Relaxed structures from a DFT study of gaseous Mo(NtBu); name: (tert-butylimido)molybdenum

They can include metastable forms and fragments. An ion may have rearranged or come apart. Learned potentials proposed many of the starting structures.

The neutral form of Mo(NtBu) (4 C, 9 H, 1 Mo and 1 N atoms, triplet), relaxed in ωB97X-D3(BJ):
15
pbc="F F F"
Mo -1.637 -2.61 -1.059
C 1.172 -0.61 0.702
C -0.07 -0.112 -0.045
C -0.997 0.675 0.888
C 0.32 0.724 -1.27
N -0.799 -1.276 -0.518
H 0.88 -1.24 1.556
H 1.757 0.245 1.077
H 1.81 -1.207 0.033
H -0.481 1.569 1.27
H -1.302 0.052 1.742
H -1.903 0.993 0.35
H -0.579 1.043 -1.819
H 0.878 1.62 -0.955
H 0.952 0.135 -1.951

The cation of Mo(NtBu) (4 C, 9 H, 1 Mo and 1 N atoms, charge +1, quartet), relaxed in ωB97X-D3(BJ):
15
pbc="F F F"
Mo -1.568 -2.646 -1.055
C 1.181 -0.591 0.715
C -0.06 -0.102 -0.041
C -1.029 0.653 0.877
C 0.311 0.72 -1.281
N -0.766 -1.294 -0.515
H 0.9 -1.214 1.577
H 1.738 0.281 1.087
H 1.846 -1.167 0.054
H -0.53 1.558 1.255
H -1.32 0.036 1.74
H -1.933 0.961 0.332
H -0.587 1.028 -1.836
H 0.846 1.626 -0.961
H 0.972 0.149 -1.951

The anion of Mo(NtBu) (4 C, 9 H, 1 Mo and 1 N atoms, charge -1, quartet), relaxed in ωB97X-D3(BJ):
15
pbc="F F F"
Mo -0.813 -3.022 0.745
C 0.821 0.007 -1.272
C 0.059 -0.181 0.051
C -1.396 0.29 -0.125
C 0.735 0.644 1.159
N 0.136 -1.582 0.421
H 1.862 -0.336 -1.157
H 0.351 -0.6 -2.062
H 0.826 1.065 -1.59
H -1.956 0.141 0.812
H -1.444 1.36 -0.405
H -1.894 -0.307 -0.904
H 1.775 0.307 1.296
H 0.203 0.493 2.112
H 0.735 1.722 0.918
